Relaxed surfaces of Cu13Ta3Nb9O36 (P1)

Miller indices refer to the conventional cell with roughly a = 6.4 Å, b = 6.4 Å, c = 20.3 Å, alpha = 89.8°, beta = 89.8°, gamma = 83.6°. A slab's termination, or an adsorbate's site, needn't be the most stable one. Unless it was free, the lattice is the bulk crystal's, which may come from another functional.

A (100) slab (26 Cu, 18 Nb, 72 O and 6 Ta atoms, net moment 0.1 μB), relaxed in r2SCAN with the first 54 atoms held:
122
Lattice="6.4353 0 0 0.0643 20.3081 0 0 0 26.8551" pbc="T T F"
O 4.927 0.214 11.432
O 4.953 6.954 11.438
O 4.916 13.685 11.385
O 1.003 15.156 11.749
O 1.028 1.674 11.814
O 1.01 8.415 11.786
Nb 5.391 8.652 11.823
Nb 5.356 15.381 11.773
Ta 5.441 1.975 11.897
Cu 5.625 12.17 12.023
O 3.601 16.204 12.044
Cu 5.655 18.941 12.029
O 3.665 2.711 12.139
Cu 5.647 5.431 12.057
O 3.626 9.446 12.106
Nb 1.902 10.17 12.135
Nb 1.87 16.887 12.077
Ta 1.932 3.446 12.194
Cu 1.631 0.013 12.396
Cu 1.615 13.536 12.427
Cu 1.641 6.806 12.466
O 6.278 3.8 12.613
O 6.267 10.559 12.6
O 6.248 17.303 12.565
O 2.343 18.673 12.938
O 2.374 5.178 13.009
O 2.355 11.921 12.979
O 5.564 15.161 13.846
O 5.592 1.678 13.906
O 5.586 8.42 13.869
O 1.673 9.783 14.248
O 1.675 16.548 14.232
O 1.691 3.034 14.268
Cu 6.235 0.021 14.447
Cu 6.329 6.808 14.422
Cu 6.302 13.541 14.383
Nb 6.037 10.176 14.712
O 4.313 10.896 14.743
Nb 5.992 16.894 14.666
O 4.264 17.637 14.716
Cu 2.281 1.394 14.813
Nb 6.065 3.456 14.776
O 4.335 4.141 14.806
Cu 2.318 8.175 14.826
Cu 2.297 14.918 14.792
Nb 2.549 11.694 15.025
Ta 2.486 18.36 14.953
O 0.469 18.679 15.034
Nb 2.584 4.968 15.081
O 0.505 5.184 15.1
O 0.495 11.927 15.062
O 2.984 13.39 15.409
O 3.011 20.128 15.417
O 3.029 6.659 15.465
O 5.117 8.223 7.417
O 5.197 15.035 7.4
O 5.12 1.497 7.491
Cu 5.768 6.564 7.717
Cu 5.76 13.341 7.727
O 1.003 9.537 7.846
O 1.138 16.343 7.82
O 3.773 17.475 7.904
Cu 5.839 20.163 7.855
O 1.041 2.751 7.989
O 3.7 3.873 8.023
O 6.422 4.867 7.983
O 3.651 10.586 7.978
O 6.361 11.633 8.012
Cu 1.689 14.627 8.025
O 0.125 18.494 8.007
Cu 1.641 7.868 8.093
Nb 5.411 9.814 8.227
Nb 5.526 16.62 8.182
Nb 5.458 3.089 8.282
O 2.244 12.966 8.3
Cu 1.736 1.135 8.377
O 2.251 6.232 8.404
Nb 1.912 11.207 8.509
Ta 2.031 17.978 8.489
Nb 1.958 4.467 8.564
O 2.523 19.833 8.732
O 5.476 16.281 9.978
Cu 3.815 20.176 10.021
O 5.466 2.747 10.122
O 5.445 9.478 10.058
O 1.917 17.57 10.276
O 1.837 4.165 10.443
O 1.822 10.914 10.39
O 6.091 16.176 16.42
O 6.121 9.43 16.455
O 5.994 2.768 16.581
O 2.461 17.599 16.734
Cu 4.116 0.161 16.834
O 2.493 10.865 16.786
O 2.434 4.058 16.871
O 5.403 0.509 18.134
Nb 6.029 9.136 18.337
Nb 5.978 15.876 18.297
Ta 5.873 2.362 18.362
O 5.69 7.378 18.545
O 5.682 14.111 18.466
Cu 6.193 19.206 18.49
Nb 2.529 10.527 18.619
Nb 2.476 17.258 18.571
Ta 2.376 3.715 18.666
O 1.368 1.858 18.838
Cu 6.24 5.717 18.829
O 1.578 8.707 18.831
Cu 6.296 12.475 18.768
O 4.233 16.478 18.824
O 4.126 2.87 18.94
O 4.29 9.759 18.868
O 1.519 15.478 18.867
O 0.455 17.591 18.879
Cu 2.088 0.184 18.991
O 0.353 3.994 19.033
O 0.503 10.805 19.003
Cu 2.174 6.998 19.128
Cu 2.173 13.781 19.13
O 2.822 12.12 19.424
O 2.814 18.856 19.358
O 2.726 5.299 19.467

A (010) slab (26 Cu, 18 Nb, 72 O and 6 Ta atoms, net moment 0.2 μB), relaxed in r2SCAN with the first 54 atoms held:
122
Lattice="6.4366 0 0 -0.0635 20.3081 0 0 0 26.8516" pbc="T T F"
O 4.853 6.623 11.383
O 4.892 13.354 11.436
O 4.864 20.094 11.432
O 0.939 5.152 11.748
Nb 5.293 4.927 11.772
Nb 5.327 11.655 11.822
O 0.946 11.893 11.788
O 0.964 18.636 11.811
Ta 5.388 18.333 11.884
Cu 5.591 1.366 12.03
O 3.538 4.104 12.043
Cu 5.562 8.138 12.022
Nb 1.807 3.421 12.076
Nb 1.839 10.139 12.137
O 3.562 10.863 12.106
Cu 5.58 14.877 12.061
O 3.613 17.598 12.13
Nb 1.886 16.859 12.178
Cu 1.551 6.773 12.427
Cu 1.569 20.292 12.395
Cu 1.573 13.505 12.47
O 6.185 3.005 12.564
O 6.203 9.749 12.6
O 6.199 16.508 12.631
O 2.279 1.634 12.936
O 2.291 8.387 12.979
O 2.312 15.13 13.007
O 5.501 5.146 13.845
O 5.52 11.887 13.869
O 5.531 18.628 13.904
O 1.611 3.759 14.231
O 1.608 10.525 14.248
O 1.611 17.274 14.285
Cu 6.239 6.767 14.382
Cu 6.262 13.497 14.425
Cu 6.172 20.289 14.444
O 4.2 2.671 14.714
Nb 5.929 3.413 14.665
O 4.248 9.412 14.743
Nb 5.972 10.131 14.711
Cu 2.233 5.39 14.792
Cu 2.25 12.132 14.83
O 4.28 16.161 14.789
Ta 6.015 16.855 14.754
Cu 2.214 18.914 14.815
O 0.406 1.629 15.032
Ta 2.423 1.948 14.95
Nb 2.483 8.614 15.025
O 0.429 8.381 15.061
O 0.442 15.124 15.098
Nb 2.524 15.34 15.075
O 2.948 0.179 15.414
O 2.919 6.917 15.41
O 2.96 13.649 15.469
O 5.128 5.278 7.406
O 5.054 12.091 7.426
O 5.069 18.808 7.454
Cu 5.692 6.97 7.731
Cu 5.71 13.752 7.701
Cu 5.785 0.143 7.83
O 1.064 3.975 7.824
O 0.935 10.772 7.84
O 3.7 2.843 7.897
O 0.058 1.819 7.998
Cu 1.62 5.689 8.025
O 6.294 8.678 8.016
O 3.584 9.729 7.976
O 6.367 15.452 7.955
O 3.67 16.436 8.042
O 0.997 17.562 8.01
Cu 1.578 12.439 8.078
Nb 5.454 3.689 8.181
Nb 5.344 10.497 8.227
O 2.18 7.348 8.298
Ta 5.43 17.222 8.274
O 2.199 14.072 8.38
Cu 1.684 19.184 8.393
Ta 1.959 2.338 8.487
Nb 1.845 9.106 8.509
Nb 1.922 15.837 8.554
O 2.46 0.49 8.741
Cu 3.745 0.136 10.03
O 5.407 4.025 9.979
O 5.382 10.828 10.06
O 5.419 17.56 10.11
O 1.842 2.746 10.276
O 1.757 9.398 10.39
O 1.794 16.126 10.429
O 6.024 4.131 16.42
O 6.055 10.871 16.461
O 6.014 17.537 16.53
O 2.401 2.707 16.734
O 2.432 9.445 16.789
Cu 4.079 20.14 16.802
O 2.433 16.249 16.856
O 5.375 19.777 18.08
Nb 5.911 4.424 18.295
Nb 5.967 11.156 18.341
Ta 5.871 17.932 18.337
Cu 6.14 1.087 18.446
O 5.62 6.19 18.461
O 5.629 12.916 18.549
Nb 2.409 3.044 18.572
Nb 2.469 9.769 18.622
Nb 2.378 16.58 18.657
O 4.166 3.825 18.824
Cu 6.237 7.824 18.766
O 1.518 11.589 18.839
Cu 6.202 14.573 18.794
O 0.387 2.701 18.855
O 1.449 4.816 18.888
O 4.23 10.538 18.877
O 4.141 17.43 18.944
O 1.32 18.445 18.857
O 0.442 9.492 19.005
O 0.327 16.285 18.972
Cu 2.03 20.121 19.009
Cu 2.107 6.512 19.14
Cu 2.126 13.295 19.113
O 2.749 1.452 19.369
O 2.76 8.173 19.419
O 2.695 14.99 19.426
